Relaxed surfaces of In7AlS8 (Pm)

Miller indices refer to the conventional cell with roughly a = 4.5 Å, b = 7.8 Å, c = 10.6 Å, beta = 90.2°. A slab's termination, or an adsorbate's site, needn't be the most stable one. Unless it was free, the lattice is the bulk crystal's, which may come from another functional.

A (100) slab (3 Al, 21 In and 24 S atoms), relaxed in r2SCAN+rVV10 with the first 24 atoms held:
48
Lattice="7.8147 0 0 0 10.5765 0 0 0 29.9492" pbc="T T F"
S 1.87 9.021 11.712
S 5.945 9.021 11.712
In 1.909 4.06 12.071
In 5.906 4.06 12.071
Al 0 9.187 13.053
In 3.907 9.414 13.261
S 3.907 3.755 13.647
S 0 3.645 13.696
S 0 7.045 13.875
S 3.907 6.996 13.918
In 0 1.102 14.225
In 3.907 1.36 14.368
In 1.942 6.586 15.492
In 5.873 6.586 15.492
S 1.923 1.639 15.914
S 5.892 1.639 15.914
S 1.87 9.002 16.253
S 5.945 9.002 16.253
In 1.909 4.042 16.613
In 5.906 4.042 16.613
Al 0 9.168 17.595
In 3.907 9.395 17.802
S 0 3.626 18.238
S 3.907 3.737 18.189
S 1.836 9.191 6.885
S 5.979 9.191 6.885
Al 0 8.824 8.035
In 3.907 9.016 8.15
S 0 6.848 9.21
S 3.907 6.761 9.304
In 0 0.434 9.81
In 3.907 0.686 9.908
S 1.909 1.938 10.772
S 5.906 1.938 10.772
In 1.928 6.581 10.822
In 5.886 6.581 10.822
S 3.907 7.051 18.638
In 0 1.04 18.879
In 3.907 1.32 19.048
S 0 7.404 18.998
In 1.938 5.882 19.858
In 5.877 5.882 19.858
S 1.915 1.414 20.538
S 5.9 1.414 20.538
In 1.928 3.638 21.738
In 5.887 3.638 21.738
S 3.907 4.038 23.033
S 0 3.969 23.119

A (102) slab (4 Al, 28 In and 32 S atoms), relaxed in r2SCAN+rVV10 with the first 32 atoms held:
64
Lattice="7.8147 0 0 0 13.9699 0 0 0 26.4867" pbc="T T F"
S 1.87 8.196 10.608
S 5.945 8.196 10.608
In 0 11.548 10.808
S 3.907 5.223 10.968
S 0 5.289 10.967
In 1.909 1.227 11.095
In 5.906 1.227 11.095
In 3.907 11.652 11.084
Al 0 7.45 11.736
In 1.942 3.888 11.897
In 5.873 3.888 11.897
In 3.907 7.488 12.041
S 0 13.824 12.059
S 3.907 13.94 12.094
S 1.923 10.859 12.44
S 5.892 10.859 12.44
S 1.87 5.229 14.047
S 5.945 5.229 14.047
In 0 8.581 14.246
S 0 2.322 14.406
S 3.907 2.256 14.407
In 3.907 8.685 14.523
In 1.909 12.23 14.533
In 5.906 12.23 14.533
Al 0 4.483 15.174
In 1.942 0.921 15.336
In 5.873 0.921 15.336
In 3.907 4.52 15.479
S 0 10.857 15.498
S 3.907 10.973 15.533
S 1.923 7.891 15.878
S 5.892 7.891 15.878
S 0 3.701 6.063
S 3.907 3.651 6.332
In 0 13.843 6.372
S 1.809 11.751 7.182
S 6.006 11.751 7.182
In 1.797 4.772 7.262
In 6.018 4.772 7.262
S 0 8.637 7.365
S 3.907 8.591 7.363
In 3.907 1.802 7.962
Al 0 10.833 8.151
In 1.953 7.351 8.298
In 5.862 7.351 8.298
In 3.907 10.99 8.37
S 1.681 1.423 8.605
S 6.133 1.423 8.605
S 2.015 0.598 17.814
S 5.8 0.598 17.814
In 0 5.123 17.837
In 3.907 5.414 18.12
In 1.889 8.916 18.136
In 5.926 8.916 18.136
Al 0 0.196 18.482
S 0 7.558 19.027
S 3.907 7.765 19.103
In 2.113 11.548 19.07
In 5.702 11.548 19.07
S 1.97 4.34 19.204
S 5.844 4.34 19.204
In 3.907 2.428 20.06
S 0 12.664 20.091
S 3.907 12.508 20.365

A (110) slab (3 Al, 21 In and 24 S atoms), relaxed in r2SCAN+rVV10 with the first 20 atoms held:
48
Lattice="9.0386 0 0 0.0218 10.5765 0 0 0 26.7698" pbc="T T F"
S 1.61 9.017 11.097
In 1.386 4.058 11.388
In 8.11 9.416 11.412
S 7.904 3.758 11.747
S 7.774 6.998 11.981
In 7.537 1.363 12.37
In 5.283 6.593 12.354
S 5.045 1.647 12.709
S 4.844 9.011 12.976
Al 2.553 9.182 13.196
In 4.686 4.051 13.306
S 2.219 3.64 13.752
S 2.136 7.041 13.906
In 1.947 1.098 14.21
In 8.682 6.586 14.329
S 8.476 1.64 14.703
S 8.367 9.003 15.023
In 8.142 4.044 15.315
In 5.828 9.402 15.339
S 5.622 3.744 15.673
S 4.009 9.294 7.209
S 7.619 2.366 7.778
In 1.743 9.32 8.02
S 0.98 6.951 8.084
In 0.384 1.077 8.567
In 7.645 6.644 9.024
S 7.187 9.146 9.032
Al 4.889 9.33 9.237
In 6.799 3.995 9.418
S 4.414 3.64 9.694
S 4.494 7.155 9.989
In 4.247 1.218 10.256
In 2.076 6.539 10.345
S 1.642 1.701 10.646
S 5.518 7.028 15.998
In 2.958 6.722 16.35
In 5.126 1.292 16.371
S 2.7 1.766 16.595
S 2.562 9.061 16.96
Al 0.353 9.14 17.106
In 2.386 4.196 17.352
In 8.654 1.179 17.617
S 8.954 3.74 17.686
In 6.826 6.317 18.077
S 6.261 1.582 18.612
S 8.708 7.666 18.621
In 5.548 3.963 18.73
S 3.326 3.954 19.604

A (001) slab (2 Al, 14 In and 16 S atoms), relaxed in r2SCAN+rVV10 with the first 16 atoms held:
32
Lattice="4.5416 0 0 0 7.8147 0 0 0 33.2242" pbc="T T F"
In 1.732 1.942 12.659
In 1.732 5.873 12.659
S 0.113 0 13.112
S 0.157 3.907 13.063
S 2.483 1.87 15.078
S 2.483 5.945 15.078
Al 3.824 0 15.25
In 4.03 3.907 15.478
In 0.444 0 17.746
In 0.586 3.907 18.006
S 2.13 1.923 18.291
S 2.13 5.892 18.291
S 4.446 0 20.287
S 4.397 3.907 20.398
In 2.82 1.909 20.696
In 2.82 5.906 20.696
In 0.27 0 6.786
S 2.267 1.948 7.578
S 2.267 5.867 7.578
In 0.891 3.907 7.872
S 4.539 0 9.598
S 4.36 3.907 10.017
In 2.857 1.795 10.09
In 2.857 6.02 10.09
In 1.681 2.097 23.253
In 1.681 5.717 23.253
S 0.148 0 23.46
S 0.06 3.907 23.771
Al 3.4 0 25.228
S 2.473 1.893 25.7
S 2.473 5.922 25.7
In 4.453 3.907 26.564
